CsYCdN2 (P222)

CsYCdN2 was derived from RbYCdN2 (P-4m2; itself a randomly generated crystal) by rearranging the Y and Cd atoms into a pattern of space group P222, then replacing Rb by Cs.

How was it computed?
Structure relaxed by PBEsol in the program VASP. Also run on that structure: the hybrid r2SCANh (VASP) and LAK (VASP). Relaxed separately: the machine-learned potential MACE-MPA-0.

Computing times, on virtual CPUs of a shared server
Method | k-points | One run
PBEsol (VASP) | 5×4×4 | 4.9 min on 1 CPU
LAK (VASP) | 5×4×4 | 7.1 min on 2 CPUs
r2SCANh (VASP) | 3×3×2 | 3.8 min on 8 CPUs
MACE-MPA-0 | n/a | under 1 s on 1 CPU
One run is the wall time to compute the 10-atom cell from scratch, at fixed geometry with those k-points, plus any analysis of its bands, orbitals and charges, which differs between methods.

A machine-learned potential finds that this structure, once disturbed, distorts and gains at least 142 meV per atom. In PBEsol, the valence edge lies off the points of symmetry and was only roughly located, which at times puts the hole mass 10% or more off.

What does the calculation predict?
Band gap (eV): PBEsol gives 0.37, r2SCANh gives 1.18, LAK gives 0.67
Formation energy (eV/atom): PBEsol gives −0.310, MACE-MPA-0 gives −0.230
Volume per atom (Å³): PBEsol gives 25.11, MACE-MPA-0 gives 26.17
Harmonic-mean electron mass (m_e): PBEsol gives 0.277
Harmonic-mean hole mass (m_e): PBEsol gives 1.19

In PBEsol the gap is nearly direct in this ordered cell; the valence edge is mainly N p. Local-orbital optB88-vdW in the program SIESTA disagrees on the formation energy, giving −0.594 eV/atom.

What is known of its stability?
At 0 K, PBEsol finds it unstable, with imaginary vibration at the zone centre (down to 34i cm⁻¹).

Where are the atoms?
data_CsYCdN2
_symmetry_space_group_name_H-M 'P222'
_symmetry_Int_Tables_number 16
_cell_length_a 5.913
_cell_length_b 6.144
_cell_length_c 6.911
_cell_angle_alpha 90
_cell_angle_beta 90
_cell_angle_gamma 90
loop_
_atom_site_label
_atom_site_fract_x
_atom_site_fract_y
_atom_site_fract_z
N1 0.2353 0.7498 0.1304
Cs1 0 0 0.5
Cs2 0.5 0.5 0.5
Y1 0 0.5 0
Cd1 0.5 0 0
Y2 0 0 0
Cd2 0.5 0.5 0